Relaxed structures from a DFT study of the ligand transfer F* + HCOOH → HCOO* + HF, which hands HCOO to a top Al atom (originally bonded to 3 O and 3 F) on fluorinated α-Al2O3(0001), with 15.3 F per nm²

They can include metastable forms and reference structures, such as a clean host or a free molecule. Learned potentials proposed many of the starting structures, and made any amorphous part.

A slab (Al42CF42H2O44), relaxed in r2SCAN+rVV10 with the first 28 atoms held:
131
Lattice="12.5758 0 0 -6.2879 10.891 0 0 0 22.5" pbc="T T F"
F 10.91 0.639 6
F 1.387 1.123 6
F 3.873 1.349 6
F 6.419 2.195 6
F 9.472 2.679 6
F -0.618 2.905 6
F 1.928 3.751 6
F 4.981 4.235 6
F 7.466 4.461 6
F -2.563 5.307 6
F 0.489 5.791 6
F 2.975 6.017 6
F 5.521 6.863 6
F -4.002 7.347 6
F -1.516 7.573 6
F 1.03 8.419 6
F 4.082 8.903 6
F 6.568 9.129 6
F -3.462 9.975 6
F -0.409 10.459 6
F 2.077 10.684 6
Al 5.391 1.038 6.824
Al 0.899 2.593 6.824
Al 8.984 4.149 6.824
Al 4.492 5.705 6.824
Al 0.001 7.261 6.824
Al -4.491 8.817 6.824
Al 3.594 10.373 6.824
Al 2.695 0.519 7.154
Al 10.781 2.074 7.153
Al 6.288 3.631 7.153
Al 1.797 5.186 7.152
Al -2.694 6.743 7.153
Al 5.391 8.299 7.153
Al 0.899 9.854 7.152
O 4.281 0.076 8.066
O 6.778 0.556 8.065
O 9.604 0.925 8.065
O -0.211 1.632 8.067
O 2.287 2.112 8.066
O 5.114 2.48 8.066
O 7.873 3.188 8.067
O 10.37 3.668 8.066
O 0.623 4.036 8.065
O 3.382 4.743 8.066
O 5.88 5.223 8.065
O 8.706 5.591 8.066
O -1.11 6.3 8.065
O 1.388 6.78 8.066
O 4.215 7.147 8.065
O 6.974 7.856 8.066
O -3.103 8.335 8.066
O -0.276 8.703 8.066
O 2.482 9.412 8.065
O 4.982 9.892 8.067
O -4.768 10.259 8.068
Al 0.001 0.001 8.891
Al 8.085 1.555 8.878
Al 3.594 3.111 8.882
Al -0.897 4.668 8.88
Al 7.187 6.224 8.881
Al 2.696 7.779 8.879
Al -1.796 9.335 8.882
Al 5.389 1.037 9.425
Al 0.901 2.592 9.425
Al 8.983 4.151 9.426
Al 4.491 5.703 9.424
Al 0 7.261 9.426
Al -4.491 8.819 9.427
Al 3.595 10.372 9.423
O 8.363 0.113 10.242
O 11.187 0.483 10.241
O 1.112 0.962 10.245
O 3.871 1.669 10.241
O 6.698 2.039 10.242
O 9.197 2.515 10.245
O -0.621 3.229 10.236
O 2.206 3.594 10.242
O 4.706 4.073 10.242
O 7.464 4.78 10.243
O -2.287 5.152 10.241
O 0.214 5.63 10.242
O 2.971 6.335 10.241
O 5.798 6.704 10.239
O 8.298 7.186 10.242
O -1.519 7.892 10.242
O 1.307 8.262 10.243
O 3.804 8.737 10.235
O 6.565 9.449 10.245
O -3.18 9.818 10.24
O -0.681 10.297 10.241
Al 10.785 2.078 11.149
Al 2.696 0.518 11.166
Al 6.288 3.633 11.163
Al 1.796 5.185 11.163
Al -2.695 6.744 11.164
Al 5.388 8.296 11.15
Al 0.899 9.854 11.16
Al 0.007 0.003 11.5
Al 8.082 1.557 11.471
Al 3.593 3.111 11.478
Al -0.9 4.669 11.476
Al 7.186 6.227 11.477
Al 2.695 7.776 11.473
Al -1.794 9.336 11.477
F 7.063 0.4 12.313
F 9.6 1.23 12.319
F -0.489 1.487 12.294
F 2.565 1.956 12.31
F 5.11 2.8 12.311
F 7.602 3.023 12.311
F -1.935 3.512 12.302
F 0.614 4.353 12.309
F 3.107 4.58 12.31
F 6.159 5.07 12.311
F 8.7 5.914 12.312
F -1.385 6.136 12.312
F 1.665 6.625 12.31
F 4.209 7.464 12.306
F 6.694 7.698 12.307
F -2.823 8.181 12.311
F -0.276 9.022 12.309
F 2.22 9.253 12.309
F 5.224 9.737 12.286
F -4.761 10.567 12.303
F -2.274 10.806 12.308
H 3.875 10.715 13.965
O 6.085 10.813 14.738
O 3.871 10.387 14.879
C 5.124 10.428 15.345
H 5.146 10.054 16.378

A slab (Al42CF42H2O44), relaxed in r2SCAN+rVV10 with the first 28 atoms held:
131
Lattice="12.5758 0 0 -6.2879 10.891 0 0 0 22.5" pbc="T T F"
F 10.91 0.639 6
F 1.387 1.123 6
F 3.873 1.349 6
F 6.419 2.195 6
F 9.472 2.679 6
F -0.618 2.905 6
F 1.928 3.751 6
F 4.981 4.235 6
F 7.466 4.461 6
F -2.563 5.307 6
F 0.489 5.791 6
F 2.975 6.017 6
F 5.521 6.863 6
F -4.002 7.347 6
F -1.516 7.573 6
F 1.03 8.419 6
F 4.082 8.903 6
F 6.568 9.129 6
F -3.462 9.975 6
F -0.409 10.459 6
F 2.077 10.684 6
Al 5.391 1.038 6.824
Al 0.899 2.593 6.824
Al 8.984 4.149 6.824
Al 4.492 5.705 6.824
Al 0.001 7.261 6.824
Al -4.491 8.817 6.824
Al 3.594 10.373 6.824
Al 2.696 0.518 7.152
Al 10.78 2.075 7.153
Al 6.289 3.631 7.152
Al 1.797 5.186 7.152
Al -2.693 6.742 7.154
Al 5.391 8.298 7.152
Al 0.899 9.854 7.153
O 4.28 0.076 8.066
O 6.778 0.556 8.066
O 9.605 0.923 8.066
O -0.212 1.632 8.065
O 2.287 2.111 8.065
O 5.113 2.48 8.066
O 7.872 3.188 8.065
O 10.371 3.668 8.067
O 0.621 4.036 8.067
O 3.382 4.744 8.064
O 5.881 5.224 8.066
O 8.707 5.592 8.066
O -1.109 6.299 8.068
O 1.389 6.779 8.067
O 4.216 7.148 8.065
O 6.975 7.856 8.066
O -3.103 8.336 8.065
O -0.276 8.703 8.066
O 2.483 9.411 8.066
O 4.981 9.891 8.066
O -4.768 10.26 8.066
Al 0.001 0 8.879
Al 8.085 1.557 8.88
Al 3.594 3.112 8.877
Al -0.898 4.667 8.891
Al 7.189 6.224 8.882
Al 2.696 7.779 8.88
Al -1.795 9.335 8.882
Al 5.39 1.037 9.426
Al 0.898 2.595 9.423
Al 8.984 4.15 9.426
Al 4.496 5.705 9.423
Al -0.001 7.259 9.427
Al -4.491 8.817 9.426
Al 3.593 10.372 9.425
O 8.36 0.11 10.241
O 11.189 0.483 10.242
O 1.112 0.963 10.242
O 3.869 1.668 10.244
O 6.696 2.038 10.242
O 9.193 2.514 10.236
O -0.62 3.225 10.242
O 2.211 3.594 10.234
O 4.708 4.073 10.24
O 7.464 4.781 10.241
O -2.286 5.15 10.244
O 0.214 5.627 10.247
O 2.975 6.336 10.238
O 5.799 6.706 10.242
O 8.298 7.185 10.241
O -1.521 7.895 10.24
O 1.307 8.26 10.243
O 3.807 8.74 10.243
O 6.565 9.449 10.242
O -3.186 9.82 10.241
O -0.685 10.297 10.242
Al 1.803 5.187 11.146
Al 2.694 0.519 11.16
Al 10.776 2.076 11.152
Al 6.292 3.631 11.163
Al -2.693 6.744 11.165
Al 5.39 8.298 11.163
Al 0.898 9.853 11.164
Al -0.001 0 11.474
Al 8.085 1.554 11.476
Al 3.6 3.113 11.469
Al -0.905 4.67 11.5
Al 7.189 6.224 11.478
Al 2.693 7.777 11.477
Al -1.798 9.337 11.478
F 7.057 0.4 12.311
F 9.603 1.235 12.303
F -0.479 1.476 12.31
F 2.555 1.969 12.312
F 5.109 2.798 12.31
F 7.601 3.023 12.309
F -1.943 3.502 12.294
F 0.637 4.319 12.289
F 3.108 4.577 12.307
F 6.159 5.068 12.31
F 8.702 5.912 12.31
F -1.379 6.152 12.303
F 1.666 6.613 12.306
F 4.208 7.465 12.311
F 6.7 7.693 12.311
F -2.83 8.186 12.309
F -0.284 9.024 12.311
F 2.207 9.244 12.313
F 5.259 9.738 12.311
F -4.774 10.585 12.313
F -2.285 10.81 12.309
H 0.816 2.993 13.92
O -0.81 4.449 14.759
O 0.75 2.818 14.873
C -0.175 3.64 15.38
H -0.271 3.467 16.461

A slab (Al42CF42H2O44), relaxed in r2SCAN+rVV10 with the first 28 atoms held:
131
Lattice="12.5758 0 0 -6.2879 10.891 0 0 0 22.5" pbc="T T F"
F 10.91 0.639 6
F 1.387 1.123 6
F 3.873 1.349 6
F 6.419 2.195 6
F 9.472 2.679 6
F -0.618 2.905 6
F 1.928 3.751 6
F 4.981 4.235 6
F 7.466 4.461 6
F -2.563 5.307 6
F 0.489 5.791 6
F 2.975 6.017 6
F 5.521 6.863 6
F -4.002 7.347 6
F -1.516 7.573 6
F 1.03 8.419 6
F 4.082 8.903 6
F 6.568 9.129 6
F -3.462 9.975 6
F -0.409 10.459 6
F 2.077 10.684 6
Al 5.391 1.038 6.824
Al 0.899 2.593 6.824
Al 8.984 4.149 6.824
Al 4.492 5.705 6.824
Al 0.001 7.261 6.824
Al -4.491 8.817 6.824
Al 3.594 10.373 6.824
Al 2.696 0.519 7.153
Al 10.78 2.075 7.152
Al 6.288 3.631 7.152
Al 1.797 5.186 7.154
Al -2.693 6.742 7.153
Al 5.39 8.298 7.152
Al 0.899 9.853 7.152
O 4.28 0.076 8.066
O 6.778 0.557 8.066
O 9.605 0.923 8.064
O -0.212 1.632 8.066
O 2.287 2.112 8.066
O 5.114 2.48 8.066
O 7.872 3.188 8.065
O 10.372 3.668 8.067
O 0.621 4.035 8.068
O 3.382 4.744 8.066
O 5.88 5.224 8.065
O 8.706 5.592 8.065
O -1.11 6.299 8.067
O 1.389 6.779 8.066
O 4.215 7.147 8.066
O 6.975 7.856 8.066
O -3.104 8.336 8.066
O -0.276 8.704 8.065
O 2.484 9.411 8.066
O 4.982 9.891 8.065
O -4.768 10.259 8.066
Al 0.001 0 8.881
Al 8.086 1.556 8.877
Al 3.593 3.112 8.882
Al -0.897 4.669 8.891
Al 7.187 6.224 8.879
Al 2.696 7.778 8.882
Al -1.795 9.335 8.88
Al 5.39 1.038 9.426
Al 0.899 2.596 9.427
Al 8.985 4.149 9.423
Al 4.492 5.705 9.425
Al 0.002 7.26 9.426
Al -4.491 8.818 9.426
Al 3.592 10.369 9.424
O 8.36 0.111 10.241
O 11.187 0.48 10.238
O 1.111 0.963 10.243
O 3.871 1.669 10.242
O 6.697 2.039 10.244
O 9.194 2.513 10.234
O -0.622 3.226 10.247
O 2.209 3.594 10.24
O 4.708 4.074 10.241
O 7.465 4.78 10.242
O -2.286 5.149 10.242
O 0.214 5.629 10.244
O 2.973 6.336 10.241
O 5.8 6.706 10.242
O 8.299 7.184 10.242
O -1.52 7.897 10.236
O 1.307 8.261 10.241
O 3.807 8.74 10.242
O 6.565 9.449 10.243
O -3.185 9.82 10.241
O -0.684 10.297 10.242
Al 10.777 2.07 11.147
Al 2.695 0.521 11.164
Al 6.289 3.632 11.16
Al 1.799 5.185 11.165
Al -2.691 6.745 11.152
Al 5.39 8.299 11.164
Al 0.897 9.851 11.163
Al 0 0.003 11.477
Al 8.083 1.55 11.47
Al 3.596 3.113 11.478
Al -0.892 4.673 11.5
Al 7.186 6.225 11.474
Al 2.695 7.778 11.478
Al -1.798 9.336 11.476
F 7.055 0.401 12.31
F 9.598 1.243 12.307
F -0.494 1.475 12.306
F 2.568 1.958 12.311
F 5.115 2.799 12.309
F 7.614 3.027 12.312
F -1.966 3.514 12.289
F 0.628 4.342 12.303
F 3.116 4.583 12.308
F 6.166 5.067 12.313
F 8.704 5.9 12.312
F -1.385 6.156 12.294
F 1.667 6.623 12.31
F 4.212 7.467 12.311
F 6.703 7.692 12.311
F -2.832 8.18 12.304
F -0.284 9.021 12.309
F 2.209 9.248 12.31
F 5.26 9.738 12.311
F -4.775 10.582 12.313
F -2.283 10.803 12.312
H 9.344 4.112 13.916
O -1.126 4.681 14.755
O 9.258 4.152 14.883
C -2.123 4.474 15.391
H -2.188 4.521 16.487

A slab (Al42CF41HO44), relaxed in r2SCAN+rVV10 with the first 28 atoms held:
129
Lattice="12.5758 0 0 -6.2879 10.891 0 0 0 22.5" pbc="T T F"
F 10.91 0.639 6
F 1.387 1.123 6
F 3.873 1.349 6
F 6.419 2.195 6
F 9.472 2.679 6
F -0.618 2.905 6
F 1.928 3.751 6
F 4.981 4.235 6
F 7.466 4.461 6
F -2.563 5.307 6
F 0.489 5.791 6
F 2.975 6.017 6
F 5.521 6.863 6
F -4.002 7.347 6
F -1.516 7.573 6
F 1.03 8.419 6
F 4.082 8.903 6
F 6.568 9.129 6
F -3.462 9.975 6
F -0.409 10.459 6
F 2.077 10.684 6
Al 5.391 1.038 6.824
Al 0.899 2.593 6.824
Al 8.984 4.149 6.824
Al 4.492 5.705 6.824
Al 0.001 7.261 6.824
Al -4.491 8.817 6.824
Al 3.594 10.373 6.824
Al 2.695 0.518 7.154
Al 10.78 2.073 7.153
Al 6.289 3.63 7.153
Al 1.797 5.187 7.151
Al -2.694 6.743 7.152
Al 5.391 8.299 7.152
Al 0.898 9.855 7.153
O 4.279 0.08 8.07
O 6.776 0.557 8.066
O 9.604 0.924 8.065
O -0.21 1.631 8.067
O 2.288 2.111 8.069
O 5.11 2.479 8.071
O 7.873 3.188 8.066
O 10.372 3.667 8.066
O 0.624 4.035 8.066
O 3.382 4.745 8.064
O 5.881 5.224 8.064
O 8.709 5.591 8.065
O -1.109 6.299 8.065
O 1.388 6.78 8.065
O 4.216 7.148 8.064
O 6.976 7.854 8.063
O -3.102 8.336 8.065
O -0.277 8.704 8.066
O 2.482 9.412 8.065
O 4.98 9.892 8.063
O -4.767 10.259 8.066
Al 8.083 1.555 8.881
Al 3.591 3.115 8.88
Al -0.896 4.666 8.879
Al 7.19 6.224 8.879
Al 2.696 7.781 8.878
Al -1.797 9.337 8.883
Al -6.288 10.888 8.882
Al 5.382 1.039 9.434
Al 0.903 2.588 9.429
Al 8.987 4.148 9.424
Al 4.495 5.708 9.421
Al 0.001 7.262 9.423
Al -4.489 8.819 9.427
Al 3.593 10.373 9.424
O 8.361 0.113 10.241
O 11.187 0.481 10.24
O 1.113 0.959 10.249
O 6.696 2.039 10.243
O 9.199 2.516 10.241
O -0.616 3.223 10.243
O 2.21 3.599 10.24
O 4.712 4.074 10.237
O 7.468 4.782 10.239
O -2.282 5.147 10.241
O 0.216 5.628 10.24
O 2.973 6.34 10.233
O 5.801 6.705 10.239
O 8.302 7.185 10.24
O -1.517 7.888 10.241
O 1.307 8.263 10.24
O 3.806 8.74 10.238
O 6.556 9.442 10.228
O -3.178 9.816 10.241
O -0.684 10.297 10.244
O 3.861 1.669 10.269
Al 1.801 5.195 11.148
Al 2.687 0.508 11.196
Al 10.783 2.071 11.162
Al 6.3 3.636 11.16
Al -2.69 6.738 11.162
Al 5.389 8.295 11.157
Al 0.899 9.855 11.163
Al 8.088 1.556 11.476
Al 3.608 3.128 11.471
Al -0.893 4.664 11.474
Al 7.192 6.229 11.474
Al 2.695 7.784 11.472
Al -1.793 9.327 11.476
Al 6.286 10.879 11.477
F 7.057 0.403 12.311
F 9.602 1.241 12.31
F -0.481 1.462 12.306
F 5.125 2.82 12.316
F 7.61 3.028 12.308
F -1.917 3.509 12.313
F 0.63 4.353 12.311
F 3.131 4.618 12.294
F 6.165 5.074 12.309
F 8.705 5.907 12.308
F -1.377 6.13 12.311
F 1.663 6.628 12.303
F 4.208 7.46 12.304
F 6.7 7.695 12.306
F -2.819 8.17 12.311
F -0.276 9.016 12.309
F 2.212 9.25 12.309
F 5.248 9.73 12.303
F -4.774 10.491 12.267
F -2.276 10.783 12.328
O 2.562 1.984 12.413
C 2.227 2.114 13.74
H 2.564 3.083 14.132
O 1.644 1.293 14.365
